Relaxed point defects in Th3Ni4Si4 (Immm)

Each is one defect in a periodic cell, named by the atoms that it adds and removes. Nearby atoms may have rearranged, and its site needn't be the most stable one. Unless it was free, the lattice is the bulk crystal's, which may come from another functional.

One Th vacancy (Ni36Si36Th26), relaxed in r2SCAN:
98
Lattice="0 -12.2627 0 6.1628 6.1314 -11.5965 24.6511 0 -23.193" pbc="T T T"
Ni 28.795 -6.131 -32.504
Ni 28.777 -2.044 -32.523
Ni 28.777 2.044 -32.523
Ni 26.705 -6.131 -29.024
Ni 24.641 -4.09 -28.952
Ni 26.705 -2.049 -29.019
Ni 24.654 0 -28.953
Ni 26.705 2.049 -29.019
Ni 24.641 4.09 -28.952
Si 26.705 -8.169 -27.798
Si 26.705 -4.094 -27.798
Si 26.705 0 -27.802
Th 24.635 -6.131 -26.701
Th 24.643 -2.046 -26.72
Th 24.643 2.046 -26.72
Ni 22.595 -4.079 -25.467
Ni 22.573 0 -25.461
Ni 22.595 4.079 -25.467
Si 22.602 -6.131 -24.437
Si 22.591 -2.035 -24.403
Si 22.591 2.035 -24.403
Th 24.642 -8.173 -23.209
Th 20.543 -4.095 -23.206
Th 24.642 -4.09 -23.209
Th 20.543 0 -23.182
Th 24.65 0 -23.203
Th 20.543 4.095 -23.206
Si 22.582 -10.219 -21.977
Si 18.503 -6.131 -21.993
Si 22.583 -6.131 -21.993
Si 18.503 -2.044 -21.977
Si 22.582 -2.044 -21.977
Si 18.503 2.044 -21.977
Ni 18.471 -8.176 -20.926
Ni 18.471 -4.087 -20.926
Ni 18.453 0 -20.908
Th 20.543 -10.219 -19.655
Th 16.438 -6.131 -19.652
Th 20.543 -6.131 -19.662
Th 16.441 -2.06 -19.691
Th 20.543 -2.043 -19.655
Th 16.441 2.06 -19.691
Si 18.487 -8.175 -18.574
Si 14.38 -4.082 -18.554
Si 18.487 -4.088 -18.574
Si 14.38 0 -18.588
Si 18.474 0 -18.555
Si 14.38 4.082 -18.554
Ni 16.43 -8.193 -17.413
Ni 14.38 -6.131 -17.359
Ni 16.43 -4.07 -17.413
Ni 12.371 0 -17.408
Ni 16.389 0 -17.408
Ni 14.38 -2.001 -17.328
Ni 14.38 2.001 -17.328
Si 16.426 -10.234 -16.208
Si 12.331 -6.131 -16.207
Si 16.429 -6.131 -16.207
Si 12.333 -2.029 -16.208
Si 16.426 -2.029 -16.208
Si 12.333 2.029 -16.208
Th 14.38 -8.179 -15.112
Th 10.279 -4.086 -15.124
Th 14.38 -4.084 -15.112
Th 10.288 0 -15.104
Th 10.279 4.086 -15.124
Ni 12.349 -6.131 -13.865
Ni 12.327 -2.052 -13.871
Ni 12.327 2.052 -13.871
Si 12.332 -8.167 -12.807
Si 8.217 -4.086 -12.817
Si 12.332 -4.096 -12.807
Si 8.217 0 -12.807
Si 12.321 0 -12.84
Si 8.217 4.086 -12.817
Th 10.272 -6.131 -11.607
Th 10.28 -2.041 -11.613
Th 10.28 2.041 -11.613
Si 8.217 -8.175 -10.39
Si 8.217 -4.088 -10.39
Si 8.217 0 -10.369
Ni 8.217 -10.208 -9.309
Ni 8.217 -6.131 -9.328
Ni 8.217 -2.055 -9.309
Th 6.156 -8.191 -8.095
Th 6.156 -4.071 -8.095
Th 6.159 0 -8.056
Si 4.123 -6.131 -6.958
Si 4.11 -2.044 -6.978
Si 4.11 2.044 -6.978
Ni 6.167 -10.201 -5.817
Ni 4.119 -8.173 -5.759
Ni 4.119 -4.09 -5.759
Ni 6.167 -2.062 -5.817
Ni 4.106 0 -5.76
Ni 2.054 -8.174 -2.265
Ni 2.054 -4.089 -2.265
Ni 2.054 0 -2.266

One Ni vacancy (Ni35Si36Th27), relaxed in r2SCAN:
98
Lattice="0 -12.2627 0 6.1628 6.1314 -11.5965 24.6511 0 -23.193" pbc="T T T"
Ni 28.801 -6.131 -32.485
Ni 28.771 -2.044 -32.523
Ni 28.771 2.044 -32.523
Ni 26.681 -6.131 -29.012
Ni 24.651 -4.093 -28.957
Ni 26.721 -2.058 -29.021
Ni 24.651 0 -28.956
Ni 26.721 2.058 -29.021
Ni 24.651 4.093 -28.957
Si 26.694 -8.179 -27.792
Si 26.694 -4.084 -27.792
Si 26.702 0 -27.809
Th 24.651 -6.131 -26.711
Th 24.651 -2.036 -26.715
Th 24.651 2.036 -26.715
Ni 22.586 -4.085 -25.453
Ni 22.592 0 -25.454
Ni 22.586 4.085 -25.453
Si 22.584 -6.131 -24.416
Si 22.604 -2.042 -24.395
Si 22.604 2.042 -24.395
Th 20.544 -4.088 -23.2
Th 20.546 0 -23.18
Th 20.544 4.088 -23.2
Si 22.604 -10.221 -21.961
Si 18.488 -6.131 -21.988
Si 22.585 -6.131 -21.983
Si 18.488 -2.048 -21.981
Si 22.604 -2.042 -21.961
Si 18.488 2.048 -21.981
Ni 18.488 -8.173 -20.929
Ni 18.488 -4.089 -20.929
Ni 18.488 0 -20.934
Th 20.539 -10.211 -19.66
Th 16.441 -6.131 -19.666
Th 20.536 -6.131 -19.666
Th 16.438 -2.052 -19.66
Th 20.539 -2.052 -19.66
Th 16.438 2.052 -19.66
Si 18.488 -8.173 -18.573
Si 14.38 -4.101 -18.588
Si 18.488 -4.09 -18.573
Si 18.488 0 -18.588
Si 14.38 4.101 -18.588
Si 14.418 0 -18.541
Ni 16.418 -8.19 -17.425
Ni 14.374 -6.131 -17.359
Ni 16.418 -4.073 -17.425
Ni 14.402 -2.064 -17.362
Ni 16.459 0 -17.416
Ni 14.402 2.064 -17.362
Si 16.446 -10.215 -16.195
Si 12.326 -6.131 -16.193
Si 16.437 -6.131 -16.213
Si 12.326 -2.109 -16.244
Si 16.446 -2.048 -16.195
Si 12.326 2.109 -16.244
Th 10.285 0 -15.165
Th 14.366 0 -15.165
Th 14.392 -8.166 -15.121
Th 10.26 -4.097 -15.121
Th 14.392 -4.097 -15.121
Th 10.26 4.097 -15.121
Ni 12.326 -6.131 -13.853
Ni 12.326 -2.032 -13.898
Ni 12.326 2.032 -13.898
Si 12.326 -8.182 -12.817
Si 8.21 -4.089 -12.798
Si 12.326 -4.08 -12.817
Si 8.23 0 -12.819
Si 12.326 0 -12.824
Si 8.21 4.089 -12.798
Th 6.163 -6.131 -11.59
Th 10.268 -6.131 -11.584
Th 6.163 -2.039 -11.592
Th 10.27 -2.043 -11.604
Th 6.163 2.039 -11.592
Th 10.27 2.043 -11.604
Si 8.21 -8.173 -10.365
Si 8.21 -4.09 -10.365
Si 8.229 0 -10.387
Ni 8.206 -10.219 -9.33
Ni 8.176 -6.131 -9.292
Ni 8.206 -2.044 -9.33
Th 6.163 0 -8.08
Th 6.163 -8.165 -8.025
Th 6.163 -4.097 -8.025
Si 4.108 -2.031 -6.991
Si 4.108 2.031 -6.991
Si 4.071 -6.131 -6.944
Ni 6.163 -10.261 -5.836
Ni 4.086 -8.195 -5.765
Ni 4.086 -4.068 -5.765
Ni 6.163 -2.002 -5.836
Ni 4.114 0 -5.763
Ni 2.065 -8.178 -2.26
Ni 2.065 -4.085 -2.26
Ni 2.059 0 -2.261

One Si vacancy (Ni36Si35Th27), relaxed in r2SCAN:
98
Lattice="0 -12.2627 0 6.1628 6.1314 -11.5965 24.6511 0 -23.193" pbc="T T T"
Ni 28.745 -6.131 -32.532
Ni 28.732 -2.039 -32.538
Ni 28.732 2.039 -32.538
Ni 26.726 -6.131 -29.002
Ni 26.711 -2.043 -29.017
Ni 26.711 2.043 -29.017
Ni 24.651 -4.085 -28.938
Ni 24.651 0 -28.942
Ni 24.651 4.085 -28.938
Si 26.714 -8.174 -27.792
Si 26.714 -4.088 -27.792
Si 26.709 0 -27.798
Th 24.651 -6.131 -26.712
Th 24.651 -2.05 -26.716
Th 24.651 2.05 -26.716
Ni 22.55 -4.093 -25.451
Ni 22.579 0 -25.452
Ni 22.55 4.093 -25.451
Si 22.574 -6.131 -24.405
Si 22.597 -2.048 -24.405
Si 22.597 2.048 -24.405
Th 20.519 -4.082 -23.187
Th 20.543 0 -23.189
Th 24.651 0 -23.2
Th 20.519 4.082 -23.187
Si 22.588 -10.213 -21.982
Si 18.488 -6.131 -21.994
Si 22.596 -6.131 -21.986
Si 18.488 -2.032 -21.963
Si 22.588 -2.05 -21.982
Si 18.488 2.032 -21.963
Ni 18.488 -8.175 -20.925
Ni 18.488 -4.088 -20.925
Ni 18.488 0 -20.902
Th 20.536 -10.22 -19.653
Th 16.446 -6.131 -19.678
Th 20.531 -6.131 -19.678
Th 16.441 -2.042 -19.653
Th 20.536 -2.042 -19.653
Th 16.441 2.042 -19.653
Si 18.488 -8.172 -18.568
Si 14.381 -4.089 -18.595
Si 18.488 -4.091 -18.568
Si 14.381 0 -18.596
Si 18.488 0 -18.553
Si 14.381 4.089 -18.595
Ni 16.428 -8.175 -17.42
Ni 14.388 -6.131 -17.371
Ni 16.428 -4.088 -17.42
Ni 14.382 -2.041 -17.373
Ni 16.413 0 -17.406
Ni 14.382 2.041 -17.373
Si 16.426 -10.22 -16.196
Si 12.326 -6.131 -16.222
Si 16.431 -6.131 -16.201
Si 12.326 -2.029 -16.243
Si 16.426 -2.043 -16.196
Si 12.326 2.029 -16.243
Th 14.374 -8.174 -15.122
Th 10.277 -4.088 -15.122
Th 14.374 -4.088 -15.122
Th 10.302 0 -15.14
Th 14.35 0 -15.14
Th 10.277 4.088 -15.122
Ni 12.326 -6.131 -13.866
Ni 12.326 -2.083 -13.902
Ni 12.326 2.083 -13.902
Si 12.326 -8.167 -12.777
Si 8.217 -4.084 -12.809
Si 12.326 -4.096 -12.777
Si 8.24 0 -12.809
Si 8.217 4.084 -12.809
Th 10.295 -10.213 -11.59
Th 10.271 -6.131 -11.592
Th 10.295 -2.049 -11.59
Si 8.226 -8.181 -10.386
Si 8.226 -4.082 -10.386
Si 8.218 0 -10.389
Ni 8.245 -10.224 -9.345
Ni 8.232 -6.131 -9.339
Ni 8.245 -2.039 -9.345
Th 6.163 -8.182 -8.082
Th 6.163 -4.08 -8.082
Th 6.163 0 -8.073
Si 4.107 -6.131 -7
Si 4.107 -2.043 -6.998
Si 4.107 2.043 -6.998
Ni 6.163 -6.131 -5.864
Ni 6.163 -10.207 -5.832
Ni 4.106 -8.172 -5.776
Ni 4.106 -4.09 -5.776
Ni 6.163 -2.055 -5.832
Ni 4.1 0 -5.775
Ni 2.101 -8.17 -2.258
Ni 2.101 -4.093 -2.258
Ni 2.072 0 -2.259
Th 0 -8.173 0
Th 0 -4.09 0
